Relaxed structures: Y7Ga3N2

In Y7Ga3N2, one Ga atom in 6 (16-fold site) was replaced by Al, Cd or Sn. All runs used one cell of 24 atoms, in which the atoms and the lattice relaxed.

Al substituting for Ga (16-fold site) in Y7Ga3N2 (P2/m), 1 in 6, relaxed in r2SCAN:
24
Lattice="-4.7634 -0.0004 4.6292 4.7634 0.0004 4.6292 2.3826 11.9261 0" pbc="T T T"
Y 0 0.003 0.012
Ga -2.381 0.001 2.315
Ga 2.379 0.012 2.315
Y 0.022 2.345 2.315
Ga 2.357 4.541 2.315
Al 0.001 7.262 2.315
Y 2.444 9.604 2.315
Y 0 0.003 4.617
N 0 2.388 4.632
N 4.764 2.388 4.627
Y -2.382 2.477 4.608
Y 4.764 4.809 4.569
Y -2.382 7.12 4.622
Y 2.381 7.121 4.636
N -2.381 9.547 4.629
Y 0 9.454 4.572
N 2.382 9.547 4.629
Y 2.382 2.477 4.65
Y 0 4.809 4.69
Y 4.764 9.454 4.686
Y -0.024 2.3 6.944
Ga 2.412 4.549 6.944
Ga 0.001 7.43 6.944
Y 2.321 9.62 6.944

Al substituting for Ga (16-fold site) in Y7Ga3N2 (P2/m), 1 in 6, relaxed in PBEsol:
24
Lattice="-4.7203 -0.0025 4.6012 4.7203 0.0025 4.6012 2.3664 11.7257 0" pbc="T T T"
Y 0 0.003 0.012
Ga -2.357 -0.001 2.301
Ga 2.357 0.011 2.301
Y 0.005 2.309 2.301
Ga 2.326 4.519 2.301
Al 0.009 7.105 2.301
Y 2.407 9.44 2.301
Y 4.722 4.73 4.539
Y 0 0.003 4.589
Y -2.361 2.429 4.597
N -0.001 2.366 4.603
Y 2.36 2.432 4.606
N 4.72 2.369 4.599
Y -2.356 6.996 4.594
Y 2.364 6.999 4.608
Y 0.007 9.298 4.566
Y 4.727 9.301 4.636
N -2.353 9.363 4.601
N 2.367 9.366 4.602
Y 0.002 4.728 4.663
Y -0.006 2.262 6.902
Ga 2.388 4.518 6.902
Ga 0.011 7.253 6.902
Y 2.327 9.456 6.902

Al substituting for Ga (16-fold site) in Y7Ga3N2 (P2/m), 1 in 6, relaxed in HSE06:
24
Lattice="-4.759 -0.0008 4.6202 4.759 0.0008 4.6202 2.3815 11.9687 0" pbc="T T T"
Y 0 0.003 0.006
Ga -2.379 0 2.31
Ga 2.378 0.01 2.31
Y 0.01 2.342 2.31
Ga 2.352 4.55 2.31
Al 0.002 7.314 2.31
Y 2.433 9.643 2.31
Y 0 0.003 4.614
N 0 2.382 4.623
N 4.759 2.383 4.618
Y -2.38 2.481 4.61
Y 2.379 2.482 4.631
Y 4.76 4.816 4.581
Y -2.378 7.156 4.616
Y 2.381 7.157 4.624
Y 0.002 9.491 4.573
N -2.377 9.593 4.62
N 2.382 9.594 4.62
Y 0.001 4.815 4.659
Y 4.761 9.492 4.668
Y -0.011 2.317 6.93
Ga 2.407 4.555 6.93
Ga 0.005 7.457 6.93
Y 2.33 9.651 6.93

Cd substituting for Ga (16-fold site) in Y7Ga3N2 (P2/m), 1 in 6, relaxed in r2SCAN:
24
Lattice="-4.764 0.014 4.6354 4.764 -0.014 4.6354 2.3474 11.9163 0" pbc="T T T"
Y -0.002 0.009 0.049
Ga -2.358 0.057 2.318
Y -0.116 2.417 2.318
Ga 2.328 4.628 2.318
Cd -0.039 7.138 2.318
Y 2.018 9.551 2.318
Y 4.726 9.462 4.304
Y 2.388 2.469 4.515
Y 4.759 4.792 4.523
Y -0.002 0.009 4.586
N 0.007 2.398 4.642
N 4.771 2.384 4.629
Y -2.408 7.132 4.589
N -2.421 9.531 4.634
N 2.343 9.517 4.637
Y -0.005 4.806 4.747
Y 2.356 7.118 4.682
Y -2.376 2.483 4.756
Y -0.038 9.476 4.967
Ga -2.365 0.045 6.953
Y 0.145 2.268 6.953
Ga 2.42 4.57 6.953
Ga -0.087 7.269 6.953
Y 2.663 9.647 6.953

Cd substituting for Ga (16-fold site) in Y7Ga3N2 (P2/m), 1 in 6, relaxed in PBEsol:
24
Lattice="-4.7053 0.0112 4.6153 4.7053 -0.0112 4.6153 2.325 11.7093 0" pbc="T T T"
Y -0.002 0.006 0.035
Ga 2.358 0.048 2.308
Ga -2.33 0.08 2.308
Y -0.076 2.365 2.308
Ga 2.308 4.596 2.308
Cd -0.03 6.925 2.308
Y 1.973 9.387 2.308
Y 4.674 9.305 4.266
Y 2.357 2.416 4.54
Y 4.703 4.711 4.525
Y -0.002 0.006 4.581
N 0.005 2.378 4.622
N 4.711 2.367 4.609
Y -2.372 7.002 4.575
N -2.384 9.344 4.614
N 2.321 9.333 4.617
Y -2.348 2.427 4.691
Y -0.002 4.723 4.706
Y 2.333 6.991 4.655
Y -0.031 9.316 4.964
Y 0.097 2.251 6.923
Ga 2.388 4.565 6.923
Ga -0.061 7.087 6.923
Y 2.661 9.461 6.923

Cd substituting for Ga (16-fold site) in Y7Ga3N2 (P2/m), 1 in 6, relaxed in HSE06:
24
Lattice="-4.7769 0.0057 4.6382 4.7769 -0.0057 4.6382 2.3746 11.9303 0" pbc="T T T"
Y -0.001 0.009 0.036
Ga -2.38 0.007 2.319
Y -0.052 2.403 2.319
Ga 2.353 4.574 2.319
Cd -0.016 7.234 2.319
Y 2.228 9.591 2.319
Y 4.774 4.794 4.53
Y 4.762 9.48 4.472
Y -0.001 0.009 4.603
N 0.002 2.384 4.643
N 4.779 2.378 4.633
Y 2.39 2.469 4.584
Y -2.398 7.144 4.613
N 2.373 9.546 4.638
N -2.404 9.551 4.638
Y -2.387 2.475 4.693
Y -0.003 4.799 4.747
Y 2.379 7.138 4.663
Y -0.015 9.486 4.804
Ga -2.385 0.006 6.957
Y 0.063 2.276 6.957
Ga 2.42 4.545 6.957
Ga -0.025 7.366 6.957
Y 2.516 9.646 6.957

Sn substituting for Ga (16-fold site) in Y7Ga3N2 (P2/m), 1 in 6, relaxed in r2SCAN:
24
Lattice="-4.7639 -0.0009 4.6323 4.7639 0.0009 4.6323 2.3843 12.0053 0" pbc="T T T"
Y 0 0.012 0.015
Ga 2.382 0.004 2.316
Y -0.01 2.346 2.316
Ga 2.407 4.51 2.316
Sn 0.003 7.366 2.316
Y 2.318 9.702 2.316
Y 4.766 9.567 4.535
Y 0 0.012 4.618
N 0 2.39 4.633
N 4.764 2.391 4.632
Y -2.382 2.485 4.641
Y 2.382 2.486 4.623
Y 4.765 4.817 4.577
Y -2.381 7.179 4.627
Y 2.383 7.18 4.638
N -2.379 9.621 4.632
N 2.384 9.622 4.633
Y 0.001 4.816 4.688
Y 0.002 9.566 4.729
Ga 2.382 0.006 6.948
Y 0.01 2.301 6.948
Ga 2.355 4.503 6.948
Ga 0.003 7.456 6.948
Y 2.451 9.716 6.948

Sn substituting for Ga (16-fold site) in Y7Ga3N2 (P2/m), 1 in 6, relaxed in PBEsol:
24
Lattice="-4.7196 0 4.6018 4.7196 0 4.6018 2.3599 11.7982 0" pbc="T T T"
Y 0 0.01 0.015
Ga -2.359 0.007 2.301
Ga 2.36 0.005 2.301
Y -0.005 2.307 2.301
Ga 2.4 4.481 2.301
Sn 0 7.196 2.301
Y 2.315 9.531 2.301
Y 4.72 4.736 4.538
Y 4.72 9.397 4.53
Y 0 0.01 4.587
Y -2.36 2.442 4.606
N 0 2.369 4.601
Y 2.36 2.442 4.597
N 4.72 2.369 4.602
Y -2.36 7.055 4.599
Y 2.36 7.055 4.604
N -2.36 9.437 4.601
N 2.36 9.437 4.603
Y 0 4.736 4.665
Y 0 9.397 4.674
Y 0.005 2.26 6.903
Ga 2.323 4.474 6.903
Ga -0.004 7.288 6.903
Y 2.406 9.543 6.903

Sn substituting for Ga (16-fold site) in Y7Ga3N2 (P2/m), 1 in 6, relaxed in HSE06:
24
Lattice="-4.7577 -0.001 4.625 4.7577 0.001 4.625 2.3812 12.0237 0" pbc="T T T"
Y 0 0.012 0.011
Ga 2.379 0.005 2.312
Y -0.009 2.345 2.312
Ga 2.4 4.524 2.312
Sn 0.003 7.382 2.312
Y 2.318 9.715 2.312
Y 4.76 9.584 4.533
Y 0 0.012 4.614
N 0 2.385 4.625
N 4.758 2.386 4.625
Y -2.379 2.484 4.633
Y 2.379 2.485 4.617
Y 4.759 4.813 4.586
Y -2.378 7.2 4.62
Y 2.379 7.201 4.63
N -2.377 9.644 4.625
N 2.381 9.645 4.625
Y 0.001 4.812 4.664
Y 0.002 9.583 4.717
Ga 2.378 0.006 6.937
Y 0.008 2.312 6.937
Ga 2.356 4.518 6.937
Ga 0.004 7.46 6.937
Y 2.445 9.726 6.937
